Relaxed structures: FeAgCuO4

In FeAgCuO4, one Ag atom in 4 was replaced by Na or Pb. All runs used one cell of 28 atoms, in which the atoms and the lattice relaxed.

FeAgCuO4 (C2/c), spin-polarized, relaxed in PBEsol:
{"group": "C2/c", "cell": {"a": 7.933, "b": 9.691, "c": 5.576, "beta": 134.65}, "sites": [["Ag", "4e", 0, 0.0957, 0.75], ["Cu", "4b", 0, 0.5, 0], ["Fe", "4d", 0.25, 0.25, 0.5], ["O", "8f", 0.0001, 0.2446, 0.0339], ["O", "8f", 0.2145, 0.4445, 0.4645]]}

FeAgCuO4 (C2/c), spin-polarized, relaxed in r2SCAN:
{"group": "C2/c", "cell": {"a": 7.953, "b": 9.84, "c": 5.597, "beta": 134.73}, "sites": [["Ag", "4e", 0, 0.0954, 0.75], ["Cu", "4b", 0, 0.5, 0], ["Fe", "4d", 0.25, 0.25, 0.5], ["O", "8f", 0, 0.2453, 0.0341], ["O", "8f", 0.2168, 0.4419, 0.4668]]}

Na substituting for Ag in FeAgCuO4 (C2/c), 1 in 4, spin-polarized, relaxed in PBEsol:
{"group": "C2", "cell": {"a": 7.934, "b": 9.679, "c": 7.933, "beta": 90.2}, "sites": [["Ag", "2a", 0, 0.2211, 0], ["Ag", "4c", 0.2434, 0.0274, 0.2472], ["Cu", "4c", 0.1248, 0.6245, 0.1253], ["Cu", "4c", 0.1257, 0.126, 0.6252], ["Fe", "4c", 0.1249, 0.378, 0.3742], ["Fe", "4c", 0.1263, 0.8739, 0.8747], ["Na", "2b", 0, 0.7237, 0.5], ["O", "4c", 0.107, 0.8764, 0.1086], ["O", "4c", 0.1072, 0.1815, 0.3927], ["O", "4c", 0.1082, 0.6781, 0.8918], ["O", "4c", 0.109, 0.3827, 0.6074], ["O", "4c", 0.1406, 0.37, 0.1406], ["O", "4c", 0.1424, 0.5705, 0.3566], ["O", "4c", 0.1427, 0.069, 0.8584], ["O", "4c", 0.1454, 0.8697, 0.6452]]}

Pb substituting for Ag in FeAgCuO4 (C2/c), 1 in 4, spin-polarized, relaxed in PBEsol:
{"group": "C2", "cell": {"a": 8.039, "b": 9.692, "c": 8.042, "beta": 90.7}, "sites": [["Ag", "2a", 0, 0.2225, 0], ["Ag", "4c", 0.2434, 0.0294, 0.2449], ["Cu", "4c", 0.1181, 0.123, 0.6294], ["Cu", "4c", 0.1284, 0.6227, 0.1174], ["Fe", "4c", 0.1224, 0.3741, 0.3742], ["Fe", "4c", 0.1248, 0.8735, 0.8788], ["O", "4c", 0.1032, 0.68, 0.8884], ["O", "4c", 0.1051, 0.3876, 0.6055], ["O", "4c", 0.1069, 0.8788, 0.1067], ["O", "4c", 0.1112, 0.1828, 0.3976], ["O", "4c", 0.1409, 0.0673, 0.8629], ["O", "4c", 0.1426, 0.8755, 0.6438], ["O", "4c", 0.1457, 0.3654, 0.1441], ["O", "4c", 0.1489, 0.5699, 0.3478], ["Pb", "2b", 0, 0.7176, 0.5]]}

Pb substituting for Ag in FeAgCuO4 (C2/c), 1 in 4, spin-polarized, relaxed in r2SCAN (doubtful):
{"group": "C2", "cell": {"a": 7.938, "b": 9.95, "c": 8.095, "beta": 90.02}, "sites": [["Ag", "2a", 0, 0.22, 0], ["Ag", "4c", 0.243, 0.0276, 0.2452], ["Cu", "4c", 0.1186, 0.1223, 0.6291], ["Cu", "4c", 0.1266, 0.6236, 0.1182], ["Fe", "4c", 0.1209, 0.3751, 0.3731], ["Fe", "4c", 0.1279, 0.8741, 0.8801], ["O", "4c", 0.1067, 0.6827, 0.8886], ["O", "4c", 0.1082, 0.877, 0.1058], ["O", "4c", 0.1098, 0.3832, 0.6033], ["O", "4c", 0.1151, 0.1843, 0.3962], ["O", "4c", 0.1389, 0.5691, 0.3475], ["O", "4c", 0.14, 0.367, 0.1443], ["O", "4c", 0.1427, 0.0643, 0.8664], ["O", "4c", 0.1433, 0.879, 0.6479], ["Pb", "2b", 0, 0.7212, 0.5]]}
